Relaxed surfaces of Bi4SbS7 (Cm)

Miller indices refer to the conventional cell with roughly a = 13.4 Å, b = 4.1 Å, c = 12.1 Å, beta = 105.1°. A slab's termination, or an adsorbate's site, needn't be the most stable one. Unless it was free, the lattice is the bulk crystal's, which may come from another functional.

A (001) slab with O added as an adsorbate (Bi8OS14Sb2), relaxed in RPBE with the first 14 atoms held:
25
Lattice="2.0941 6.8924 0 -8.3766 0 0 0 0 24.4002" pbc="T T F"
S -6.282 5.069 5.975
S -2.094 5.069 5.975
Sb -4.187 3.62 6.808
Sb 0.001 3.62 6.808
S -6.283 1.318 7.228
S -2.095 1.318 7.228
Bi -6.283 6.736 8.127
Bi -2.094 6.736 8.127
S -4.188 4.61 9.056
S 0 4.61 9.056
S -4.188 1.418 10.859
S 0 1.418 10.859
Bi -6.282 3.131 11.285
Bi -2.094 3.131 11.285
S -0.121 5.074 12.562
S -4.312 5.041 12.727
Bi -0.074 0.234 13.639
Bi -3.847 0.151 13.693
S -2.044 2.327 13.739
S -6.421 2.183 13.824
O 0.05 6.758 15.011
Bi -4.225 3.996 15.126
Bi 0.078 4.601 15.265
S -2.391 5.597 16.05
S -5.909 5.717 16.096

A (001) slab with CO added as an adsorbate (Bi8COS14Sb2), relaxed in RPBE with the first 14 atoms held:
26
Lattice="2.0941 6.8924 0 -8.3766 0 0 0 0 24.4002" pbc="T T F"
S -6.286 5.671 5.956
S -2.098 5.671 5.956
Bi -4.192 4.134 6.732
Bi -0.004 4.134 6.732
S -6.283 2.129 8.048
S -2.094 2.129 8.048
Bi -4.189 0.202 8.488
Bi -0.001 0.202 8.488
S -4.188 5.146 9.154
S 0 5.146 9.154
Bi -6.282 3.131 10.615
Bi -2.094 3.131 10.615
S -4.188 1.418 11.041
S 0 1.418 11.041
S -4.103 4.644 12.881
S 0.085 4.643 12.882
Bi -6.216 6.762 13.784
Bi -2.028 6.763 13.784
S -6.239 1.354 14.694
S -2.051 1.356 14.691
Sb -4.037 3.659 15.128
Sb 0.15 3.659 15.129
S -6.208 5.115 15.964
S -2.019 5.116 15.965
O -1.497 1.246 19.15
C -1.612 0.186 19.552

A (001) slab with CO added as an adsorbate (Bi8COS14Sb2), relaxed in RPBE with the first 14 atoms held:
26
Lattice="2.0941 6.8924 0 -8.3766 0 0 0 0 24.4002" pbc="T T F"
S -6.282 5.069 5.975
S -2.094 5.069 5.975
Sb -4.187 3.62 6.808
Sb 0.001 3.62 6.808
S -6.283 1.318 7.228
S -2.095 1.318 7.228
Bi -6.283 6.736 8.127
Bi -2.094 6.736 8.127
S -4.188 4.61 9.056
S 0 4.61 9.056
S -4.188 1.418 10.859
S 0 1.418 10.859
Bi -6.282 3.131 11.285
Bi -2.094 3.131 11.285
S 0.016 5.144 12.731
S -4.179 5.153 12.728
Bi -4.177 0.198 13.407
Bi 0.012 0.199 13.406
S -6.272 2.119 13.852
S -2.089 2.125 13.851
Bi -4.171 4.138 15.163
Bi 0.018 4.135 15.165
S -6.264 5.666 15.941
S -2.081 5.666 15.94
C 0.221 2.248 18.649
O 0.291 1.736 19.664
